Relaxed structures from a DFT study of the aqueous equilibrium [Sn(HO2)(OH)5]²⁻ + H2O2 ⇌ [Sn(HO2)2(OH)4]²⁻ + H2O; ligand, in any protonation state: peroxide

They can include metastable forms and fragments. Learned potentials proposed many of the starting structures.

A dissolved species (6 H, 8 O and 1 Sn atoms, charge -2, singlet), relaxed in B3LYP-D4 in a continuum of water:
15
pbc="F F F"
Sn -0.094 -0.337 -0.451
O -0.568 -1.428 1.325
O 0.379 -1.188 2.42
O 1.558 0.446 0.737
O 1.278 1.792 1.235
O -1.748 -1.249 -1.269
O 1.172 -1.861 -1.001
O -1.13 1.353 0.253
O 0.464 0.748 -2.114
H 1.01 -0.54 1.995
H 0.311 1.885 1.005
H -2.526 -0.684 -1.151
H 1.674 -1.602 -1.789
H -1.745 1.086 0.954
H -0.034 1.579 -2.148

A dissolved species (6 H, 8 O and 1 Sn atoms, charge -2, singlet), relaxed in B3LYP-D4 in a continuum of water:
15
pbc="F F F"
Sn 0.408 0.131 -0.09
O -2.412 1.188 -0.367
O -1.18 1.091 -1.157
O -1.114 -0.292 1.393
O -1.686 -1.629 1.234
O 1.631 0.534 -1.695
O -0.229 -1.672 -0.952
O 0.778 1.876 0.957
O 1.824 -0.852 1.048
H 2.056 1.396 -1.568
H 0.198 2.575 0.619
H 0.472 -2.336 -0.869
H 2.695 -0.753 0.636
H -2.173 0.656 0.441
H -1.267 -1.913 0.372

A dissolved species (6 H, 8 O and 1 Sn atoms, charge -2, singlet), relaxed in B3LYP-D4 in a continuum of water:
15
pbc="F F F"
Sn 0.154 0.072 -0.171
O -1.208 -1.193 -1.217
O -1.349 -2.504 -0.578
O 1.456 1.392 0.868
O 0.771 2.162 1.91
O -1.301 0.707 1.201
O 0.429 -1.548 1.123
O 1.839 -0.538 -1.203
O -0.339 1.536 -1.547
H -0.699 -2.428 0.175
H -0.149 1.778 1.862
H -1.969 1.238 0.74
H 1.309 -1.932 0.989
H 2.005 0.075 -1.936
H -0.947 1.184 -2.215

A dissolved species (6 H, 8 O and 1 Sn atoms, charge -2, singlet), relaxed in B3LYP-D4 in a continuum of water:
15
pbc="F F F"
Sn -0.079 -0.132 -0.335
O 1.682 -1.318 -0.188
O 2.009 -1.664 1.198
O 1.209 1.547 -0.023
O 0.455 2.79 0.173
O -0.189 -0.322 1.759
O -1.624 1.265 -0.435
O 0.271 -0.051 -2.366
O -1.388 -1.703 -0.612
H -0.473 2.491 -0.028
H 0.92 0.645 -2.548
H -2.225 1.166 0.319
H 1.247 -1.248 1.69
H -0.9 -2.54 -0.59
H -0.914 -0.925 1.987

A dissolved species (6 H, 8 O and 1 Sn atoms, charge -2, singlet), relaxed in B3LYP-D4 in a continuum of water:
15
pbc="F F F"
Sn 0.327 0.068 -0.164
O -0.172 -0.977 -1.954
O -1.41 -0.479 -2.561
O -0.726 -1.528 0.808
O -0.732 -1.39 2.269
O 1.255 1.636 -1.123
O 0.621 0.81 1.77
O 2.097 -0.989 -0.134
O -1.454 1.133 -0.464
H -0.253 -0.523 2.385
H 2.193 1.432 -1.252
H 0.122 1.633 1.892
H 1.946 -1.858 0.269
H -1.69 0.213 -1.901
H -2.126 0.82 0.16

A dissolved species (6 H, 8 O and 1 Sn atoms, charge -2, singlet), relaxed in B3LYP-D4 in a continuum of water:
15
pbc="F F F"
Sn 0.39 0.055 -0.026
O 0.305 -0.838 -1.957
O -0.72 -0.228 -2.808
O -0.919 -1.518 0.622
O -1.141 -1.48 2.073
O 1.608 1.615 -0.593
O 0.293 0.742 1.941
O 2.033 -1.13 0.358
O -1.286 1.168 -0.644
H -0.695 -0.624 2.319
H 1.885 1.497 -1.514
H -0.245 1.548 1.985
H 1.733 -2.007 0.642
H -1.159 0.4 -2.168
H -2.083 0.8 -0.23

A dissolved species (6 H, 8 O and 1 Sn atoms, charge -2, singlet), relaxed in B3LYP-D4 in a continuum of water:
15
pbc="F F F"
Sn -0.236 -0.196 0.021
O -0.681 0.843 -1.788
O 0.281 0.542 -2.852
O 0.18 -1.182 1.858
O 0.967 -0.36 2.782
O -1.95 0.671 0.789
O 0.986 1.338 0.781
O 1.438 -0.938 -0.99
O -1.174 -1.946 -0.542
H 0.922 -0.056 -2.376
H -2.45 1.113 0.086
H 1.141 0.449 2.222
H 0.445 2.12 0.973
H 2.241 -0.505 -0.662
H -2.111 -1.893 -0.302

A dissolved species (6 H, 8 O and 1 Sn atoms, charge -2, singlet), relaxed in B3LYP-D4 in a continuum of water:
15
pbc="F F F"
Sn 0.086 0.151 0.133
O -0.212 -0.845 -1.739
O -1.435 -0.399 -2.412
O -1.187 -1.243 1.127
O -0.471 -2.456 1.532
O 1.264 1.597 -0.763
O 0.443 1.057 1.952
O 1.583 -1.294 0.349
O -1.732 1.105 -0.266
H 0.446 -2.272 1.188
H 1.335 1.407 -1.711
H 0.99 1.846 1.82
H 2.26 -0.97 0.963
H -1.578 2.051 -0.413
H -1.791 0.265 -1.759

A dissolved species (6 H, 8 O and 1 Sn atoms, charge -2, singlet), relaxed in B3LYP-D4 in a continuum of water:
15
pbc="F F F"
Sn -0.01 -0.002 -0.005
O 1.528 1.226 -0.835
O 1.383 1.254 -2.294
O 0.276 1.157 1.767
O -0.113 0.351 2.928
O -1.488 -1.024 1.055
O -0.052 -0.98 -1.848
O 1.367 -1.409 0.646
O -1.474 1.288 -0.701
H -0.807 -0.239 2.537
H -2.358 -0.644 0.858
H 0.95 0.378 -2.467
H 0.486 -1.786 -1.805
H 1.441 -1.368 1.612
H -1.13 1.8 -1.448

A dissolved species with 12 outer waters (30 H, 20 O and 1 Sn atoms, charge -2, singlet), relaxed in B3LYP-D4 in a continuum of water:
51
pbc="F F F"
Sn 0.194 0.093 -0.687
O 0.014 -0.779 1.253
O 0.964 -0.236 2.214
O 1.634 1.392 0.308
O 1.025 2.643 0.746
O -1.201 -1.273 -1.325
O 1.765 -1.207 -0.966
O -1.188 1.557 -0.129
O 0.469 0.924 -2.546
H 1.423 0.472 1.669
H 0.062 2.482 0.517
H -2.095 -0.905 -1.265
H 2.197 -1.07 -1.829
H -1.693 1.285 0.671
H 0.38 1.906 -2.6
O -1.958 -2.534 1.898
H -1.744 -3.151 1.162
H -1.303 -1.808 1.753
O 1.973 4.497 -0.999
H 1.824 5.375 -0.617
H 1.648 3.859 -0.314
O 2.657 -0.191 -3.612
H 2.348 -0.741 -4.347
H 1.845 0.296 -3.301
O -1.083 -0.009 -4.555
H -0.816 0.52 -5.321
H -0.521 0.332 -3.808
O -2.664 0.876 2.203
H -2.102 0.528 2.936
H -3.099 1.659 2.574
O 1.684 -3.571 0.229
H 2.348 -4.158 -0.161
H 1.768 -2.699 -0.262
O 0.138 3.666 -2.906
H -0.745 3.707 -2.471
H 0.767 4.052 -2.254
O -2.312 3.428 -1.634
H -2.543 4.159 -1.042
H -1.941 2.715 -1.037
O -0.914 -0.049 4.187
H -0.913 -1.017 4.35
H -0.162 0.055 3.56
O 1.926 -2.731 2.901
H 1.871 -3.142 2.009
H 1.732 -1.786 2.716
O -0.579 -2.928 4.253
H -1.156 -2.94 3.452
H 0.325 -2.935 3.866
O -1.04 -3.824 -0.429
H -0.087 -3.883 -0.196
H -1.122 -2.909 -0.808
